Relaxed point defects in Ba8Cu8O19 (P1)

Each is one defect in a periodic cell, named by the atoms that it adds and removes. Nearby atoms may have rearranged, and its site needn't be the most stable one. Unless it was free, the lattice is the bulk crystal's, which may come from another functional.

One interstitial O atom (Ba16Cu16O39), relaxed in r2SCAN with the lattice free:
71
Lattice="5.689 -9.2725 -0.0553 5.6436 9.2563 0.0402 5.5601 -0.1722 9.82" pbc="T T T"
O 7.378 -6.984 0.831
O 7.385 2.213 0.824
O 9.865 2.244 0.812
O 4.198 2.293 0.831
Cu 8.593 -5.73 1.454
Ba 2.807 -2.379 1.481
Ba 8.465 -2.44 1.514
Cu 2.911 1.036 1.523
Cu 8.597 1.02 1.515
Cu 8.567 3.521 1.466
O 5.579 -2.378 1.604
O 5.581 6.879 1.625
O 9.862 -0.135 2.235
O 7.26 0.042 2.203
O 7.248 -4.844 2.277
O 7.209 4.399 2.277
O 9.843 -4.68 2.415
O 4.187 -0.041 2.421
O 1.583 0.138 2.353
O 9.821 4.551 2.454
Cu 11.284 -1.129 3.024
Cu 5.63 -3.651 3.051
Cu 5.622 -1.115 3.078
Cu 5.638 5.612 3.08
Ba 5.695 2.251 3.174
Ba 11.341 2.255 3.176
O 6.756 -2.39 3.825
O 6.733 6.902 3.841
O 5.597 -4.573 4.606
O 11.195 -0.246 4.596
O 5.598 4.714 4.645
Ba 8.421 -9.325 4.745
O 5.543 -0.244 4.679
Ba 8.447 -4.743 4.837
Ba 8.403 -0.099 4.895
Ba 8.411 4.496 4.891
O 10.113 -7.02 5.656
O 6.983 2.222 5.701
O 12.648 2.204 5.732
O 10.142 2.185 5.789
Cu 11.365 -5.812 6.322
Ba 5.585 -2.464 6.385
Ba 11.269 -2.443 6.374
Cu 5.647 0.91 6.38
Cu 11.377 0.937 6.439
Cu 11.344 3.459 6.405
O 8.313 6.685 6.446
O 8.378 -2.455 6.501
O 10.036 -4.902 7.152
O 10.034 0.019 7.228
O 10.001 4.337 7.24
O 7.011 -0.166 7.296
O 9.993 -9.11 7.426
O 12.624 -4.824 7.363
O 12.646 -0.058 7.444
O 12.596 4.535 7.357
Cu 14.206 -1.098 7.736
Cu 8.432 -3.716 7.954
Cu 8.409 -1.217 7.967
Ba 14.139 2.281 8.022
Cu 8.372 5.576 8.003
Ba 8.449 2.18 8.062
O 9.587 -2.478 8.714
O 9.449 6.895 8.788
O 8.378 -4.639 9.511
O 14.037 -4.604 9.517
O 8.339 -0.343 9.552
Ba 11.214 -4.814 9.735
Ba 5.664 -0.165 9.777
Ba 11.063 -0.212 9.771
Ba 11.167 4.458 9.774

One O vacancy (Ba16Cu16O37, net moment 2.9 μB), relaxed in r2SCAN:
69
Lattice="5.6575 -9.2594 0.0229 -5.6973 -9.2957 0.0245 -5.5815 0.2224 -9.7831" pbc="T T T"
Ba -5.653 -9.063 -9.755
Ba 0.068 -9.027 -9.736
O -3.98 -16.074 -8.988
O -7.09 -6.85 -9.026
O -3.934 -6.95 -8.999
O -1.423 -6.909 -8.998
Cu -2.721 -14.764 -8.308
Cu -8.388 -8.013 -8.282
Cu -2.703 -5.636 -8.302
Ba -8.431 -11.576 -8.151
O -5.537 -11.506 -8.173
Ba -2.704 -11.537 -8.203
Cu -2.697 -8.127 -8.246
O -5.614 -2.212 -8.156
O -7.128 -9.078 -7.472
O -4.026 -9.136 -7.483
O -9.686 -9.022 -7.549
O -1.39 -9.166 -7.379
O -4.016 -4.737 -7.448
O -1.427 -4.628 -7.425
O -4.052 -13.854 -7.337
O -7.022 -4.53 -7.347
Cu -5.546 -10.275 -6.756
Cu -5.526 -12.731 -6.74
Cu 0.056 -10.219 -6.674
Cu -5.604 -3.477 -6.681
Ba -5.576 -6.847 -6.621
Ba 0.122 -6.792 -6.621
O -4.446 -2.199 -5.927
O -5.6 -13.435 -5.097
O -5.583 -9.606 -5.09
O -0.006 -9.311 -5.11
O -5.67 -4.386 -5.117
Ba -8.48 -9.192 -5.001
Ba -2.777 -9.033 -4.918
Ba -2.796 -4.527 -4.925
Ba -2.781 -13.926 -4.841
O -4.269 -6.907 -4.071
O 1.405 -6.854 -4.066
O -1.13 -16.18 -4.011
O -1.11 -6.831 -4.031
Cu 0.107 -14.877 -3.373
O -2.916 -11.604 -3.363
Ba 0.003 -11.526 -3.366
Cu 0.12 -5.563 -3.391
Ba -5.703 -11.529 -3.261
Cu -5.563 -8.136 -3.308
Cu 0.11 -8.09 -3.326
O -2.884 -2.296 -3.315
O -1.217 -13.967 -2.516
O 1.403 -13.826 -2.451
O -6.933 -9.035 -2.454
O -1.268 -9 -2.476
O -1.212 -4.653 -2.547
O 1.419 -4.576 -2.422
O -4.27 -9.076 -2.27
O 1.388 -9.059 -2.296
Cu -2.802 -10.185 -2.017
Cu 2.865 -10.14 -1.985
Cu -2.874 -12.749 -1.77
Ba 2.921 -6.768 -1.763
Ba -2.763 -6.747 -1.759
Cu -2.839 -3.466 -1.77
O -1.838 -11.374 -0.968
O 3.831 -11.314 -0.912
O -2.892 -13.693 -0.213
O 2.79 -13.688 -0.193
Ba -0.046 -13.978 -0.001
Ba 0.007 -4.722 0.006
